Relaxed point defects in RbTmW2O8 (C2/c)

Each is one defect in a periodic cell, named by the atoms that it adds and removes. Nearby atoms may have rearranged, and its site needn't be the most stable one. Unless it was free, the lattice is the bulk crystal's, which may come from another functional.

O in place of one W atom (O65Rb8Tm8W15, charge -6), loosely relaxed in r2SCAN:
96
Lattice="-10.6431 0 0.0013 -0.8771 0 -11.4165 4.883 -10.3351 -5.7089" pbc="T T T"
O -0.849 -9.645 -16.013
Tm -2.287 -8.098 -15.67
W 0.829 -10.32 -15.456
O -3.966 -9.443 -15.401
O -0.311 -6.778 -15.038
O -6.586 -9.573 -14.897
O -3.408 -6.336 -14.551
O 1.072 -8.948 -14.278
O -6.141 -5.942 -13.965
O -1.875 -8.646 -13.493
O 1.859 -5.942 -13.248
W -2.891 -5.19 -13.022
Rb -5.119 -8.575 -12.868
Tm 0.264 -7.586 -12.818
W -7.25 -5.176 -12.769
Rb 0.334 -3.112 -12.844
W -1.753 -10.31 -12.663
O -1.349 -5.976 -12.613
O -2.727 -3.566 -12.191
O 3.039 -9.061 -11.881
O -3.957 -5.99 -11.827
O 2.003 -8.017 -11.684
O -5.843 -4.048 -11.646
O -0.516 -9.222 -11.477
O -6.617 -6.3 -11.277
O -1.184 -1.204 -11.257
O -3.164 -9.593 -11.063
O -8.547 -4.448 -11.103
O -4.34 -1.694 -10.774
O 0.373 -6.582 -10.714
O -0.502 -4.062 -10.255
O -5.687 -9.561 -10.181
W -5.31 -5.221 -10.163
W -10.318 -0.064 -10.192
Tm -2.321 -2.713 -10.054
Tm 3.293 -8.115 -10.015
Rb -2.169 -7.271 -9.977
Rb -7.298 -1.969 -9.992
W 0.921 -5.106 -9.899
O -3.773 -4.397 -9.746
O 1.607 -9.515 -9.457
O -5.127 -6.849 -9.337
O -10.092 -1.63 -9.326
O 2.291 -6.322 -8.852
O -6.374 -4.446 -8.95
O -1.042 -9.65 -8.811
O -2.958 -1.135 -8.81
O -3.665 -9.186 -8.374
O -9.055 -4.053 -8.365
O -0.376 -5.866 -8.241
O -5.517 -0.718 -8.128
O -1.831 -3.607 -7.92
O 3.824 -8.722 -7.83
O -2.977 -6.117 -7.456
O -8.126 -0.798 -7.48
W -2.103 -10.238 -7.323
W -7.766 -5.175 -7.314
Tm -4.652 -7.583 -7.207
Rb -4.552 -3.084 -7.161
Rb 0.829 -8.332 -7.12
W -1.508 -5.144 -7.057
Tm -9.782 -2.202 -7.097
O -6.26 -6.1 -6.924
O -0.436 -0.875 -6.699
O -2.003 -8.681 -6.377
O -7.449 -3.614 -6.441
O 1.795 -5.927 -6.099
O -5.247 -9.259 -6.014
O -0.131 -4.037 -5.964
O -3.646 -0.931 -5.748
O -0.888 -6.303 -5.548
O -6.246 -1.187 -5.493
O 2.709 -9.629 -5.405
O -2.814 -4.458 -5.398
O -4.223 -6.777 -5.081
O -9.09 -1.755 -4.904
O -5.407 -4.294 -4.612
W 0.432 -5.159 -4.454
Rb -1.534 -1.893 -4.488
W -4.574 -0.182 -4.481
Rb -7.022 -7.252 -4.304
Tm -7.047 -2.784 -4.265
W -3.925 -5.224 -4.212
W -9.057 -0.073 -4.115
O -8.664 -4.35 -4.023
O -4.713 -1.689 -3.409
O -0.647 -4.37 -3.261
O -7.763 -1.166 -2.966
O -3.353 -4.082 -2.699
O 0.203 -0.796 -2.498
O -6.552 -3.567 -2.166
O -2.381 -0.908 -1.78
Tm -4.006 -2.337 -1.383
W -0.888 -0.025 -1.29
O -5.628 -0.917 -1.023
O -8.212 -0.684 -0.419

O in place of one W atom (O65Rb8Tm8W15, charge +3, atomic moments summing to 0.9 μB), loosely relaxed in r2SCAN:
96
Lattice="-10.6431 0 0.0013 -0.8771 0 -11.4165 4.883 -10.3351 -5.7089" pbc="T T T"
O -1.004 -9.318 -16.084
W -5.808 -10.312 -15.851
Tm -2.735 -8.016 -15.709
W 0.518 -10.039 -15.502
O -4.252 -9.601 -15.32
O -0.058 -6.678 -14.943
O 3.786 -9.707 -14.628
O -3.325 -6.266 -14.511
O 1.053 -8.976 -14.198
O -6.003 -5.909 -13.947
O -2.09 -8.587 -13.549
O 2.048 -6.014 -13.128
W -2.783 -5.182 -13.008
Rb 0.409 -3.143 -12.885
Rb -5.102 -8.346 -12.832
Tm 0.387 -7.441 -12.783
W -1.841 -10.174 -12.713
W -7.073 -5.152 -12.736
O -1.245 -5.954 -12.534
O 2.56 -10.078 -12.188
O -2.681 -3.517 -12.217
O 2.418 -8.724 -11.969
O -3.862 -5.952 -11.824
O -9.224 -0.795 -11.706
O -0.52 -9.094 -11.557
O -5.737 -4.069 -11.599
O -6.56 -6.336 -11.222
O -1.238 -1.192 -11.203
O -8.415 -4.407 -11.063
O -3.214 -9.545 -11.03
O 0.986 -6.8 -10.657
O -4.652 -1.611 -10.557
O -5.847 -9.531 -10.312
O -0.375 -4.345 -10.347
Tm -2.067 -3.006 -10.24
W 0.039 -10.261 -10.058
W -5.203 -5.243 -10.091
Rb -2.062 -7.147 -9.972
Tm 3.232 -7.988 -9.903
W 1.15 -5.165 -9.878
Rb -7.377 -2.029 -9.942
W -4.298 -10.314 -9.845
O -3.652 -4.427 -9.707
O 1.57 -9.467 -9.593
O -3.576 -1.532 -9.51
O -5.046 -6.855 -9.248
O -1.057 -9.551 -8.854
O -6.256 -4.455 -8.88
O 0.011 -1.862 -8.915
O 2.458 -6.304 -8.692
O -8.898 -4.032 -8.382
O -3.76 -9.225 -8.337
O -0.265 -5.758 -8.174
O -5.62 -0.553 -8.217
O -1.685 -3.322 -7.972
O 3.699 -8.739 -7.819
O -0.993 -2.035 -7.81
O -2.848 -5.936 -7.45
O -8.218 -0.749 -7.443
W -7.576 -5.174 -7.231
Rb -4.516 -2.988 -7.173
Rb 0.758 -8.231 -7.139
Tm -4.428 -7.503 -7.121
Tm -9.389 -2.474 -6.958
W -1.331 -5.175 -6.888
O -6.097 -6.052 -6.782
O -2.317 -8.684 -6.407
O -7.435 -3.501 -6.408
O -3.367 -0.524 -6.081
O 1.913 -5.845 -6.035
O -0.053 -3.969 -5.942
O -5.373 -9.168 -5.834
O -0.822 -6.329 -5.534
O -6.126 -1.05 -5.534
O 2.551 -9.595 -5.384
O -2.712 -4.382 -5.413
O -3.931 -6.818 -4.999
O -9.315 -1.615 -4.955
O -5.33 -4.321 -4.64
W 0.623 -5.127 -4.378
Rb -6.942 -7.204 -4.255
Rb -1.641 -1.983 -4.336
W -3.816 -5.151 -4.21
Tm -6.852 -2.748 -4.241
O -8.553 -4.207 -3.967
O -4.674 -1.604 -3.597
O -0.543 -4.387 -3.249
O -7.798 -1.12 -3.007
O -3.275 -4.021 -2.734
O 0.099 -0.74 -2.464
O -6.333 -3.51 -2.139
O -2.51 -0.904 -1.733
Tm -4.16 -2.392 -1.502
W -7.27 -0.017 -1.49
W -1.036 -0.012 -1.3
O -5.732 -0.834 -1.069

O in place of one W atom (O65Rb8Tm8W15, charge +1, atomic moments summing to 0.9 μB), loosely relaxed in r2SCAN:
96
Lattice="-10.6431 0 0.0013 -0.8771 0 -11.4165 4.883 -10.3351 -5.7089" pbc="T T T"
O -1.014 -9.303 -16.088
Tm -2.741 -8.006 -15.708
W 0.503 -10.045 -15.511
O -4.196 -9.574 -15.389
O 0.022 -6.659 -14.907
O 3.849 -9.733 -14.637
O -3.31 -6.258 -14.463
O 1.043 -9.014 -14.177
O -5.984 -5.884 -13.911
O -2.166 -8.65 -13.574
O 2.076 -6.009 -13.097
Rb -5.092 -8.313 -12.869
W -2.736 -5.134 -12.947
Tm 0.418 -7.454 -12.779
Rb 0.407 -3.131 -12.844
W -1.916 -10.238 -12.74
W -7.054 -5.127 -12.701
O -1.234 -6.013 -12.517
O 2.565 -10.086 -12.163
O -2.531 -3.539 -12.091
O 2.444 -8.726 -11.987
O -3.85 -5.901 -11.783
O -9.233 -0.773 -11.834
O -0.552 -9.093 -11.591
O -5.727 -4.028 -11.584
O -1.304 -1.158 -11.266
O -6.534 -6.296 -11.195
O -3.228 -9.585 -11.091
O -8.422 -4.396 -11.031
O 1.051 -6.825 -10.648
O -4.738 -1.577 -10.617
O -5.841 -9.407 -10.33
O -0.391 -4.449 -10.299
W 0.034 -10.239 -10.107
W -5.154 -5.173 -10.058
W -10.612 -0.082 -10.115
Rb -2.091 -7.158 -9.977
Tm -1.871 -2.895 -10.046
Rb -7.446 -1.997 -9.974
Tm 3.208 -7.936 -9.898
W 1.173 -5.189 -9.837
O -3.616 -4.346 -9.674
O 1.558 -9.441 -9.615
O -3.635 -1.562 -9.608
O -10.399 -1.775 -9.372
O -5 -6.779 -9.218
O -1.069 -9.529 -8.904
O -6.237 -4.392 -8.862
O 2.482 -6.265 -8.676
O -3.767 -9.209 -8.402
O -8.951 -4.02 -8.327
O -0.244 -5.895 -8.161
O -5.657 -0.586 -8.236
O -1.546 -3.549 -7.876
O 3.694 -8.704 -7.844
O -8.262 -0.855 -7.452
O -2.835 -6.065 -7.395
W -2.406 -10.31 -7.296
O -1.479 -2.196 -7.311
W -7.561 -5.106 -7.178
Rb -4.41 -2.977 -7.152
Tm -9.873 -2.382 -7.21
Rb 0.784 -8.263 -7.13
Tm -4.485 -7.555 -7.106
W 3.882 -10.329 -7.04
W -1.316 -5.275 -6.888
O -6.085 -6.026 -6.77
O -2.314 -8.687 -6.442
O -7.359 -3.498 -6.365
O -3.4 -0.488 -6.071
O 1.956 -5.84 -5.989
O -5.385 -9.234 -5.91
O -0.015 -4.056 -5.914
O -6.112 -1.059 -5.561
O -0.776 -6.362 -5.464
O 2.527 -9.567 -5.375
O -2.676 -4.436 -5.376
O -9.55 -1.541 -5.124
O -3.941 -6.823 -4.955
O -5.274 -4.306 -4.588
W 0.655 -5.108 -4.352
Tm -6.809 -2.756 -4.264
Rb -1.693 -2.011 -4.332
Rb -6.895 -7.245 -4.237
W -3.769 -5.171 -4.158
W -9.238 -0.003 -4.211
O -8.541 -4.148 -3.942
O -4.676 -1.582 -3.621
O -0.516 -4.39 -3.203
O -7.846 -1.125 -3.127
O -3.222 -3.993 -2.67
O 0.086 -0.73 -2.547
O -6.326 -3.49 -2.121
O -2.512 -0.885 -1.724
Tm -4.175 -2.337 -1.497
O -5.749 -0.809 -1.147

O in place of one W atom (O65Rb8Tm8W15, charge +5, atomic moments summing to 0.9 μB), loosely relaxed in r2SCAN:
96
Lattice="-10.6431 0 0.0013 -0.8771 0 -11.4165 4.883 -10.3351 -5.7089" pbc="T T T"
O 1.651 -9.632 -16.691
O -0.973 -9.164 -16.036
W -5.824 -10.329 -15.816
Tm -2.81 -7.975 -15.718
W 0.471 -9.913 -15.374
O -4.269 -9.615 -15.301
O -0.084 -6.655 -14.919
O 3.767 -9.739 -14.583
O -3.361 -6.256 -14.499
O 1.094 -8.854 -14.12
O -6.008 -5.894 -13.941
O -2.094 -8.599 -13.551
O 2.047 -6.017 -13.124
W -2.827 -5.147 -13.008
Rb 0.409 -3.152 -12.888
Rb -5.057 -8.315 -12.837
Tm 0.312 -7.32 -12.753
W -1.834 -10.169 -12.719
W -7.079 -5.146 -12.731
O -1.286 -5.911 -12.517
O 2.725 -10.115 -12.217
O -2.718 -3.492 -12.209
O 2.537 -8.851 -12.053
O -3.892 -5.922 -11.816
O -9.249 -0.809 -11.696
O -0.49 -9.099 -11.588
O -5.758 -4.04 -11.585
O -6.558 -6.337 -11.228
O -1.279 -1.211 -11.161
O -3.173 -9.568 -11.056
O -8.408 -4.425 -11.052
O 1.059 -6.85 -10.659
O -4.632 -1.57 -10.611
O -0.356 -4.438 -10.365
O -5.826 -9.552 -10.322
Tm -1.972 -3.105 -10.245
W 0.008 -10.252 -10.07
W -5.208 -5.23 -10.098
Rb -2.092 -7.141 -9.971
W -4.266 -10.319 -9.857
W 1.185 -5.21 -9.865
Rb -7.404 -2.049 -9.949
O 1.64 -9.513 -9.795
Tm -7.301 -7.948 -9.824
O -3.663 -4.402 -9.701
O -3.662 -1.582 -9.678
O -5.09 -6.857 -9.247
O -6.261 -4.449 -8.886
O -0.003 -1.896 -8.918
O -1.008 -9.513 -8.845
O 2.47 -6.32 -8.665
O -8.899 -4.051 -8.379
O -3.76 -9.229 -8.345
O -0.27 -5.773 -8.17
O -5.549 -0.549 -8.245
O -1.715 -3.303 -7.968
O 3.684 -8.748 -7.775
O -1.002 -2.054 -7.808
O -2.863 -5.943 -7.454
O -8.168 -0.778 -7.458
W -7.582 -5.168 -7.207
Rb -4.534 -3.05 -7.153
Rb 0.794 -8.242 -7.132
Tm -4.448 -7.506 -7.116
Tm -9.404 -2.492 -6.961
W -1.342 -5.192 -6.887
O -6.097 -6.043 -6.776
O -2.333 -8.69 -6.395
O -7.44 -3.49 -6.401
O -3.204 -0.512 -6.334
O 1.909 -5.836 -6.018
O -0.075 -3.969 -5.946
O -5.404 -9.193 -5.8
O -6.08 -1.045 -5.552
O -0.837 -6.336 -5.528
O -2.729 -4.391 -5.414
O -3.952 -6.823 -5.001
O -9.282 -1.624 -4.954
O -5.348 -4.312 -4.638
W 0.592 -5.114 -4.368
Rb -6.927 -7.177 -4.254
Tm -6.894 -2.77 -4.252
Rb -1.644 -2.001 -4.312
W -3.836 -5.15 -4.218
O -8.579 -4.201 -3.96
O -4.651 -1.586 -3.629
O -0.571 -4.374 -3.242
O -7.776 -1.106 -3.012
O -3.287 -4.005 -2.749
O 0.073 -0.756 -2.44
O -6.339 -3.503 -2.148
O -2.559 -0.887 -1.669
Tm -4.217 -2.409 -1.573
W -7.297 -0.022 -1.463
W -1.045 -0.034 -1.274
O -5.745 -0.815 -1.045

O in place of one W atom (O65Rb8Tm8W15, charge -1, atomic moments summing to 0.8 μB), loosely relaxed in r2SCAN:
96
Lattice="-10.6431 0 0.0013 -0.8771 0 -11.4165 4.883 -10.3351 -5.7089" pbc="T T T"
O -0.971 -9.473 -16.074
Tm -2.553 -8.031 -15.712
W 0.613 -10.212 -15.543
O -4.124 -9.55 -15.431
O -0.133 -6.754 -14.964
O -6.715 -9.514 -14.769
O -3.325 -6.308 -14.463
O 1.032 -9.06 -14.223
O -6.025 -5.935 -13.919
O -2.062 -8.695 -13.547
O 2.026 -6.109 -13.117
Rb -5.014 -8.335 -12.875
W -2.761 -5.167 -12.948
Rb 0.378 -3.123 -12.852
Tm 0.351 -7.567 -12.84
W -1.911 -10.329 -12.727
W -7.12 -5.195 -12.718
O 2.734 -10.144 -12.497
O -1.252 -6.041 -12.528
O 2.723 -8.83 -12.09
O -2.573 -3.559 -12.106
O -3.86 -5.934 -11.764
O -0.48 -9.222 -11.607
O -5.773 -4.08 -11.622
O -1.269 -1.147 -11.285
O -6.564 -6.342 -11.201
O -3.216 -9.587 -11.085
O -8.456 -4.442 -11.058
O 0.945 -6.829 -10.699
O -4.674 -1.583 -10.746
O -0.411 -4.374 -10.305
O -5.765 -9.348 -10.233
W -10.565 -0.014 -10.163
W -5.189 -5.19 -10.091
Rb -2.063 -7.238 -9.983
Tm -1.972 -2.843 -10.013
Rb -7.434 -2.007 -10
Tm 3.208 -7.99 -9.93
W 1.11 -5.213 -9.863
O 1.558 -9.442 -9.654
O -3.677 -4.318 -9.697
O 0.142 -1.665 -9.272
O -4.999 -6.779 -9.229
O -3.215 -1.326 -9.107
O -1.058 -9.661 -8.907
O -6.299 -4.423 -8.912
O 2.428 -6.283 -8.728
O -3.713 -9.187 -8.389
O -9.007 -4.005 -8.34
O -0.269 -5.9 -8.203
O -5.685 -0.711 -8.203
O 3.676 -8.7 -7.862
O -1.496 -3.485 -7.829
O -8.303 -0.879 -7.464
O -2.873 -5.997 -7.445
W -2.347 -10.302 -7.317
W -7.626 -5.116 -7.219
Rb -4.488 -3.093 -7.197
Tm 0.65 -2.337 -7.214
Rb 0.753 -8.296 -7.144
Tm -4.48 -7.527 -7.133
W 3.878 -10.319 -7.04
W -1.359 -5.142 -7.007
O -6.139 -6.04 -6.822
O -0.979 -0.418 -6.604
O -2.193 -8.697 -6.446
O -7.395 -3.539 -6.37
O -5.357 -9.206 -5.971
O 1.898 -5.872 -6.044
O -0.028 -4.016 -5.895
O -3.63 -1.011 -5.735
O -0.804 -6.291 -5.515
O -6.252 -1.126 -5.514
O 2.575 -9.581 -5.422
O -2.714 -4.431 -5.362
O -9.551 -1.537 -5.119
O -3.957 -6.83 -4.998
O -5.315 -4.359 -4.583
W 0.564 -5.16 -4.383
W -4.775 -0.053 -4.435
Rb -6.967 -7.21 -4.293
Rb -1.646 -2.066 -4.252
W -3.792 -5.206 -4.166
Tm -6.869 -2.812 -4.246
W -9.2 -0.013 -4.187
O -8.585 -4.255 -3.966
O -4.747 -1.697 -3.545
O -0.547 -4.421 -3.189
O -7.881 -1.163 -3.105
O -3.247 -4.048 -2.656
O 0.103 -0.713 -2.539
O -6.455 -3.579 -2.126
O -2.492 -0.899 -1.767
Tm -4.133 -2.358 -1.436
O -5.756 -0.894 -1.146
O -8.337 -0.743 -0.426

O in place of one W atom (O65Rb8Tm8W15, charge -3, atomic moments summing to 0.9 μB), loosely relaxed in r2SCAN:
96
Lattice="-10.6431 0 0.0013 -0.8771 0 -11.4165 4.883 -10.3351 -5.7089" pbc="T T T"
O -0.901 -9.602 -16.026
Tm -2.376 -8.1 -15.705
O -4.014 -9.532 -15.444
O -0.215 -6.775 -15
O -6.586 -9.46 -14.863
O -3.343 -6.33 -14.487
O 1.022 -9.044 -14.25
O -6.07 -5.938 -13.916
O -1.986 -8.705 -13.53
O 1.974 -6.147 -13.112
W -2.795 -5.175 -12.959
Rb -4.973 -8.326 -12.909
Tm 0.29 -7.632 -12.867
Rb 0.352 -3.075 -12.826
W -7.183 -5.217 -12.713
O 2.913 -10.096 -12.618
O -1.286 -6.06 -12.551
O 2.844 -8.804 -12.108
O -2.572 -3.575 -12.132
O -3.891 -5.935 -11.76
O -0.504 -9.252 -11.573
O -5.823 -4.087 -11.627
O -1.237 -1.152 -11.304
O -6.609 -6.344 -11.189
O -3.233 -9.585 -11.088
O -8.505 -4.436 -11.059
O -4.476 -1.652 -10.82
O 0.856 -6.795 -10.707
O -0.463 -4.3 -10.272
O -5.777 -9.345 -10.218
W -10.439 -0.012 -10.231
W -5.234 -5.183 -10.101
Rb -2.064 -7.276 -9.98
Tm -2.149 -2.728 -10.027
Rb -7.399 -1.975 -10.021
Tm 3.174 -8.016 -9.923
W 1.037 -5.189 -9.865
W -4.136 -0.032 -9.801
O -3.726 -4.307 -9.695
O 1.529 -9.423 -9.606
O -10.411 -1.626 -9.296
O -5.03 -6.767 -9.238
O -1.099 -9.687 -8.854
O -6.335 -4.411 -8.913
O -3.003 -1.192 -8.87
O 2.384 -6.272 -8.744
O -3.731 -9.15 -8.4
O -9.038 -3.991 -8.331
O -0.299 -5.899 -8.209
O -5.654 -0.777 -8.144
O 3.671 -8.682 -7.855
O -1.521 -3.479 -7.825
O -2.906 -5.98 -7.458
O -8.293 -0.873 -7.463
W -2.239 -10.23 -7.381
W -7.667 -5.109 -7.229
Rb -4.489 -3.102 -7.172
Tm -10.019 -2.28 -7.227
Rb 0.775 -8.332 -7.112
Tm -4.517 -7.527 -7.15
W 3.883 -10.309 -7.028
W -1.39 -5.129 -7.016
W -6.769 -0.02 -6.99
O -6.182 -6.043 -6.843
O -0.81 -0.394 -6.648
O -2.114 -8.658 -6.438
O -7.41 -3.549 -6.361
O -5.341 -9.193 -6.011
O 1.862 -5.873 -6.049
O -0.05 -4 -5.895
O -3.656 -1.032 -5.678
O -0.817 -6.278 -5.536
O -6.301 -1.154 -5.491
O 2.647 -9.628 -5.411
O -2.728 -4.439 -5.358
O -9.55 -1.538 -5.113
O -4.062 -6.797 -5.025
O -5.327 -4.329 -4.566
W -4.664 -0.194 -4.516
W 0.532 -5.154 -4.396
Rb -7.007 -7.238 -4.296
Rb -1.632 -2.06 -4.274
W -3.819 -5.216 -4.168
Tm -6.892 -2.794 -4.201
W -9.205 -0.009 -4.167
O -8.606 -4.279 -3.961
O -4.842 -1.723 -3.437
O -0.568 -4.41 -3.195
O -7.918 -1.161 -3.096
O -3.269 -4.065 -2.646
O 0.097 -0.704 -2.55
O -6.564 -3.617 -2.109
O -2.475 -0.891 -1.8
Tm -4.127 -2.326 -1.384
O -5.776 -0.929 -1.077
O -8.328 -0.664 -0.463

O in place of one W atom (O65Rb8Tm8W15, charge -5, atomic moments summing to 0.9 μB), loosely relaxed in r2SCAN:
96
Lattice="-10.6431 0 0.0013 -0.8771 0 -11.4165 4.883 -10.3351 -5.7089" pbc="T T T"
O -0.848 -9.656 -16.014
Tm -2.281 -8.108 -15.683
W 0.828 -10.328 -15.459
O -3.952 -9.469 -15.411
O -0.316 -6.789 -15.034
O -6.557 -9.533 -14.878
O -3.411 -6.343 -14.542
O 1.06 -8.963 -14.267
O -6.138 -5.944 -13.956
O -1.89 -8.662 -13.492
O 1.871 -6.026 -13.206
W -2.895 -5.192 -13.017
Rb -4.97 -8.495 -12.912
Tm 0.211 -7.592 -12.856
W -7.257 -5.188 -12.766
Rb 0.326 -3.105 -12.84
W -1.769 -10.33 -12.655
O -1.356 -5.987 -12.597
O -2.727 -3.566 -12.189
O 3.192 -8.894 -12.097
O -3.963 -5.987 -11.819
O 2.032 -8.212 -11.727
O -5.854 -4.064 -11.654
O -0.512 -9.225 -11.493
O -6.647 -6.315 -11.261
O -1.187 -1.193 -11.259
O -3.164 -9.596 -11.051
O -8.551 -4.443 -11.1
O -4.337 -1.701 -10.768
O 0.474 -6.633 -10.729
O -0.511 -4.117 -10.273
O -5.697 -9.53 -10.185
W -5.316 -5.213 -10.158
W -10.329 -0.05 -10.194
Tm -2.313 -2.719 -10.054
Tm 3.318 -8.088 -9.978
Rb -2.142 -7.271 -9.978
Rb -7.322 -1.967 -9.989
W 0.93 -5.122 -9.899
O -3.777 -4.401 -9.737
O 1.639 -9.489 -9.485
O -5.155 -6.846 -9.33
O -10.152 -1.622 -9.305
O -6.375 -4.43 -8.95
O -1.03 -9.668 -8.819
O 2.32 -6.316 -8.843
O -2.951 -1.137 -8.812
O -3.665 -9.178 -8.37
O -9.071 -4.042 -8.36
O -0.367 -5.881 -8.243
O -5.543 -0.736 -8.123
O -1.78 -3.594 -7.916
O 3.822 -8.703 -7.831
O -2.975 -6.1 -7.466
O -8.16 -0.817 -7.446
W -2.107 -10.246 -7.329
W -7.764 -5.155 -7.301
Tm -4.655 -7.569 -7.204
Rb -4.537 -3.082 -7.157
Rb 0.835 -8.336 -7.122
W -1.498 -5.149 -7.06
Tm -9.892 -2.174 -7.116
O -6.258 -6.072 -6.913
O -0.538 -0.816 -6.658
O -1.983 -8.69 -6.385
O -7.466 -3.591 -6.434
O 1.794 -5.917 -6.095
O -5.255 -9.247 -6.007
O -0.132 -4.025 -5.951
O -3.619 -0.91 -5.75
O -0.88 -6.3 -5.554
O -6.23 -1.186 -5.479
O 2.711 -9.627 -5.397
O -2.809 -4.464 -5.397
O -4.222 -6.777 -5.08
O -9.146 -1.729 -4.924
O -5.403 -4.285 -4.604
W 0.431 -5.164 -4.45
W -4.558 -0.178 -4.481
Rb -1.569 -1.964 -4.399
Rb -7.027 -7.248 -4.301
Tm -7.069 -2.792 -4.277
W -3.925 -5.224 -4.212
W -9.071 -0.064 -4.109
O -8.671 -4.353 -4.012
O -4.662 -1.677 -3.408
O -0.645 -4.389 -3.248
O -7.779 -1.165 -2.984
O -3.348 -4.084 -2.696
O 0.191 -0.778 -2.501
O -6.597 -3.596 -2.178
O -2.386 -0.892 -1.77
Tm -3.999 -2.339 -1.373
W -0.893 -0.012 -1.285
O -5.645 -0.944 -1.034
O -8.224 -0.676 -0.426

Rb in place of one O atom (O63Rb9Tm8W16, charge +1), loosely relaxed in r2SCAN:
96
Lattice="-10.6431 0 0.0013 -0.8771 0 -11.4165 4.883 -10.3351 -5.7089" pbc="T T T"
O -0.815 -9.448 -16.017
Tm -2.449 -7.986 -15.663
W -5.781 -10.235 -15.587
W 0.677 -10.315 -15.517
O -4.153 -9.529 -15.401
O -0.304 -6.834 -15.057
O -3.533 -6.342 -14.521
O -6.791 -9.369 -14.421
O 1.222 -9.154 -14.052
O -6.187 -5.86 -13.948
O -1.947 -8.652 -13.525
O 1.86 -6.052 -13.159
W -2.992 -5.167 -13.037
Rb 0.005 -3.765 -13.025
W 2.614 -10.272 -12.882
Tm 0.185 -7.535 -12.896
Rb -4.93 -8.279 -12.758
W -7.294 -5.134 -12.75
W -1.771 -10.292 -12.662
O -1.465 -6.027 -12.638
O -2.761 -3.539 -12.194
O 2.779 -8.697 -12.027
O -4.042 -5.907 -11.804
Rb -9.157 -1.706 -11.839
O -0.383 -9.214 -11.632
O -5.904 -3.994 -11.63
O -6.694 -6.275 -11.25
O -3.132 -9.6 -11.08
O -8.587 -4.379 -11.08
O -1.178 -1.143 -11.114
O 0.636 -6.679 -10.805
O -4.347 -1.644 -10.635
O -0.523 -4.164 -10.301
O -5.723 -9.533 -10.22
Rb -2.171 -7.131 -10.086
W -5.338 -5.204 -10.149
Tm -2.272 -2.812 -10.004
Tm -7.285 -7.984 -9.933
W 0.932 -5.156 -9.895
O -3.817 -4.359 -9.732
Rb -7.12 -2.07 -9.703
O 1.743 -9.391 -9.645
O -5.184 -6.841 -9.324
O -10.304 -1.515 -9.155
O -0.855 -9.408 -9.04
O -6.39 -4.464 -8.909
O 2.31 -6.292 -8.815
O -2.813 -1.064 -8.713
O -3.611 -9.096 -8.41
O -9.08 -3.993 -8.392
O -0.383 -5.866 -8.286
O -5.52 -0.657 -8.189
O -1.809 -3.573 -7.934
O -6.735 -8.721 -7.751
W -1.867 -9.911 -7.583
O -2.996 -6.086 -7.502
O -8.144 -0.867 -7.429
W -7.752 -5.128 -7.302
Rb 0.967 -8.257 -7.137
Tm -4.628 -7.533 -7.15
W -1.522 -5.146 -7.099
Rb -4.591 -3.101 -7.138
Tm -9.749 -2.323 -7.068
O -6.265 -6.034 -6.874
O -0.784 -0.877 -6.764
O -7.582 -3.515 -6.447
O -2.186 -8.656 -6.319
O 1.774 -5.884 -6.123
O -0.152 -4.026 -6.004
O -3.394 -0.74 -5.965
O -5.179 -9.318 -5.855
O -0.921 -6.339 -5.612
O -6.107 -1.152 -5.529
O -2.849 -4.465 -5.413
O 2.693 -9.62 -5.328
O -4.27 -6.765 -5.057
O -9.195 -1.678 -4.905
O -5.457 -4.238 -4.618
W 0.403 -5.229 -4.534
W -4.545 -0.074 -4.485
Rb -7.1 -7.12 -4.3
Tm -7.101 -2.77 -4.3
Rb -1.593 -2.042 -4.257
W -3.985 -5.183 -4.233
O 1.894 -4.336 -4.062
W -9.059 -0.012 -4.112
O -4.596 -1.582 -3.46
O -0.779 -4.521 -3.39
O -7.61 -0.99 -3.042
O -3.402 -4.029 -2.704
O -10.355 -0.805 -2.384
O -6.719 -3.531 -2.148
O -2.371 -0.88 -1.703
Tm -4.048 -2.327 -1.388
W -0.869 -0.027 -1.245
O -5.76 -0.824 -1.017
